Crystal record: BaHgSbH (P4/nmm)

This crystal was built from BaMgAsH (P4/nmm; itself a constructed crystal) by replacing Mg by Hg, then replacing As by Sb.

We optimised the atoms and lattice with plane-wave PBEsol in our DFT code, keeping the symmetry. For comparison we relaxed it with the hybrid HSE06 (our DFT code), the machine-learned potential PET-MAD-S 1.6 and mBEEF (VASP).

Computing times, on virtual CPUs of a shared AMD EPYC server
Method | k-points | One run
PBEsol (our DFT code) | 8×8×4 | 53 s on 1 CPU
mBEEF (VASP) | 8×8×4 | not given
r2SCAN (VASP) | 8×8×4 | not given
HSE06 (our DFT code) | 8×8×4 | 45 s on 8 CPUs
PET-MAD-S 1.6 | n/a | under 1 s on 1 CPU
One run is the wall time to compute the 8-atom cell from scratch, at fixed geometry with those k-points, plus any analysis of its bands, orbitals and charges, which differs between methods.

HSE06 tends to make a metal's bands too wide and its moments too large, so a GGA is often nearer to measurement. mBEEF is a meta-GGA that was fitted to molecules, solids and adsorption together. The density of states is a broadened average over interpolated bands, and can be 20% or more from the value at the Fermi level itself.

Property | Method and value
Formation energy (eV/atom) | PBEsol gives −0.548, HSE06 gives −0.572, PET-MAD-S 1.6 gives −0.577, mBEEF gives −0.581
Volume per atom (Å³) | PBEsol gives 23.68, HSE06 gives 25.08, PET-MAD-S 1.6 gives 25.02, mBEEF gives 25.60
Bulk modulus (GPa) | PBEsol gives 41, PET-MAD-S 1.6 gives 33
Density of states at E_F (states/eV per atom) | PBEsol gives 0.18, HSE06 gives 0.14, mBEEF gives 0.21
Shear modulus (GPa) | PBEsol gives 22, PET-MAD-S 1.6 gives 17
Debye temperature from elasticity (K) | PBEsol gives 191, PET-MAD-S 1.6 gives 168

It has no band gap in PBEsol. It has none in HSE06 either.

At 0 K, PBEsol finds no imaginary vibration at the zone centre, though HSE06 finds almost no stiffness against one strain.

The crystal is tetragonal (P4/nmm). Its primitive cell in fractional coordinates:
a, b, c = 4.758, 4.758, 8.366 Å; α, β, γ = 90°, 90°, 90°
H 0 0 0.5
H 0.5 0.5 0.5
Hg 0 0 0
Hg 0.5 0.5 0
Sb 0.5 0 0.7934
Sb 0 0.5 0.2066
Ba 0.5 0 0.3519
Ba 0 0.5 0.6481